Relaxed surfaces of HgZn2Se3 (Cc)

Miller indices refer to the conventional cell with roughly a = 7.2 Å, b = 12.6 Å, c = 7.2 Å, beta = 109.2°. A slab's termination, or an adsorbate's site, needn't be the most stable one. Unless it was free, the lattice is the bulk crystal's, which may come from another functional.

A (13-3) slab (10 Hg, 30 Se and 20 Zn atoms), relaxed in r2SCAN+rVV10 with the first 12 atoms held:
60
Lattice="12.3055 0 0 -4.1104 11.6316 0 0 0 22.614" pbc="T T F"
Se 4.683 10.792 11.164
Zn 2.614 3.598 11.281
Zn 6.746 3.647 11.306
Hg 10.866 3.697 11.303
Se 4.666 4.913 11.309
Se 0.745 5.201 11.321
Se 8.667 5.172 11.282
Hg -1.491 9.447 11.257
Zn 2.636 9.458 11.302
Zn 6.77 9.497 11.339
Se -3.62 11.02 11.305
Se 0.702 10.929 11.45
Se 4.688 4.951 6.921
Se 0.535 10.819 6.939
Se 0.756 5.287 7.117
Se 8.609 5.294 7.089
Se -3.314 11.065 7.12
Se 4.452 11.094 7.061
Hg 6.701 9.997 7.643
Zn 2.659 4.005 7.732
Zn 6.721 4.006 7.74
Hg 10.828 4.106 7.667
Zn -1.435 9.742 7.74
Zn 2.547 9.834 7.733
Hg 4.697 0.649 9.122
Hg 4.713 6.455 9.083
Se -1.464 7.818 9.147
Zn 0.584 0.688 9.189
Zn 8.758 0.667 9.175
Se 10.82 1.994 9.228
Zn 0.643 6.518 9.211
Zn 8.736 6.512 9.19
Se 2.52 2.206 9.286
Se 6.857 2.225 9.318
Se 2.555 8.05 9.307
Se 6.832 8.02 9.382
Se 2.645 2.047 13.208
Se 6.69 2.235 13.305
Se -1.469 7.804 13.344
Se 2.567 8.031 13.315
Se 6.864 8.067 13.319
Zn 0.598 0.704 13.421
Zn 4.73 0.757 13.447
Zn 0.609 6.527 13.42
Zn 8.773 6.497 13.383
Hg 8.784 0.562 13.465
Se 10.934 2.165 13.474
Hg 4.728 6.452 13.53
Zn 6.785 4.017 14.886
Zn 10.837 4.109 14.85
Zn 2.66 9.839 14.872
Zn 6.748 9.849 14.899
Hg -1.425 9.894 14.919
Hg 2.67 3.991 14.954
Se 8.787 5.182 15.423
Se 0.497 5.285 15.503
Se -3.633 11.105 15.512
Se 0.762 11.129 15.523
Se 4.695 10.773 15.687
Se 4.864 5.092 15.789

A (33-1) slab (10 Hg, 30 Se and 20 Zn atoms), relaxed in r2SCAN+rVV10 with the first 12 atoms held:
60
Lattice="7.119 0 0 -0.0724 20.0659 0 0 0 22.6251" pbc="T T F"
Se 5.56 4.261 11.172
Se 0.799 7.449 11.211
Zn 0.926 0.037 11.329
Zn 3.281 3.381 11.325
Zn 5.595 6.718 11.296
Hg 0.844 10.1 11.307
Se 5.799 14.295 11.33
Se 3.206 0.934 11.43
Se 3.406 10.795 11.352
Hg 3.286 13.444 11.353
Zn 5.66 16.751 11.354
Se 0.813 17.655 11.453
Se 3.191 0.652 6.88
Se 0.702 17.626 6.914
Se 5.899 3.999 7.048
Se 1.165 7.621 7.12
Se 3.328 10.863 7.19
Se 5.629 14.189 7.153
Hg 3.559 3.094 7.689
Hg 6.039 6.488 7.719
Zn 5.882 16.488 7.719
Zn 1.049 19.86 7.685
Zn 1.241 9.901 7.801
Zn 3.574 13.156 7.775
Se 6.694 10.966 9.143
Hg 1.896 16.839 9.115
Hg 4.386 0.091 9.161
Zn 6.847 3.406 9.209
Zn 2.067 6.76 9.204
Zn 4.401 10.06 9.211
Zn 6.729 13.422 9.179
Se 1.94 14.171 9.179
Se 6.94 0.932 9.329
Se 4.48 17.493 9.349
Se 2.015 4.291 9.41
Se 4.363 7.613 9.382
Se 6.761 0.828 13.247
Se 4.301 17.662 13.219
Se 4.575 7.618 13.334
Zn 4.443 0.061 13.413
Se 2.217 4.153 13.386
Hg 6.73 3.483 13.476
Hg 2.02 6.809 13.53
Zn 4.452 10.067 13.461
Se 6.729 10.993 13.462
Zn 6.748 13.452 13.466
Se 1.936 14.329 13.475
Zn 2.009 16.805 13.479
Zn 3.491 13.126 14.833
Zn 3.748 3.204 14.943
Zn 1.158 9.88 14.897
Hg 5.91 16.529 14.928
Zn 5.972 6.598 14.973
Hg 1.29 19.935 14.951
Se 3.269 10.829 15.436
Se 5.581 14.023 15.516
Se 3.646 0.905 15.557
Se 1.089 17.445 15.64
Se 5.69 4.354 15.727
Se 0.854 7.663 15.72

A (101) slab (10 Hg, 30 Se and 20 Zn atoms), relaxed in r2SCAN+rVV10 with the first 12 atoms held:
60
Lattice="11.5488 0 0 0 12.3429 0 0 0 22.6083" pbc="T T F"
Se 7.281 7.177 11.18
Se 1.507 11.337 11.18
Zn 2.876 1.025 11.307
Hg 8.636 1.075 11.28
Se 1.336 2.927 11.321
Se 7.11 3.244 11.321
Hg 2.862 5.096 11.28
Zn 8.651 5.147 11.307
Zn 8.654 9.199 11.314
Zn 2.879 9.316 11.314
Se 1.454 7.342 11.428
Se 7.229 11.173 11.428
Se 1.527 7.174 6.895
Se 7.301 11.341 6.895
Se 7.031 2.88 7.114
Se 1.257 3.292 7.114
Se 7.049 7.429 7.079
Se 1.274 11.086 7.079
Hg 2.346 1.013 7.627
Hg 8.121 5.159 7.627
Zn 8.342 0.984 7.708
Zn 2.567 5.188 7.708
Zn 2.523 9.163 7.738
Zn 8.297 9.352 7.738
Se 10.243 1.009 9.143
Se 4.469 5.163 9.143
Hg 0.099 7.176 9.1
Hg 5.874 11.339 9.1
Zn 0.035 3.087 9.208
Zn 5.81 3.084 9.208
Zn 5.811 7.238 9.174
Zn 0.036 11.276 9.174
Se 4.294 9.162 9.324
Se 10.068 9.353 9.324
Se 4.339 1.145 9.359
Se 10.113 5.027 9.359
Se 4.395 1.009 13.23
Se 10.169 5.162 13.23
Se 10.051 9.12 13.319
Se 4.277 9.394 13.319
Zn 5.784 3.018 13.424
Zn 0.01 3.153 13.424
Zn 0.012 7.177 13.435
Zn 5.786 11.338 13.435
Se 10.175 1.124 13.473
Se 4.4 5.047 13.473
Hg 5.905 7.268 13.49
Hg 0.13 11.247 13.49
Zn 8.246 0.985 14.852
Zn 2.472 5.186 14.852
Zn 2.497 9.215 14.895
Zn 8.271 9.3 14.895
Hg 2.448 1.039 15.013
Hg 8.222 5.133 15.013
Se 7.013 2.907 15.517
Se 1.239 3.264 15.517
Se 1.355 7.2 15.46
Se 7.129 11.314 15.46
Se 7.192 7.377 15.794
Se 1.417 11.138 15.794
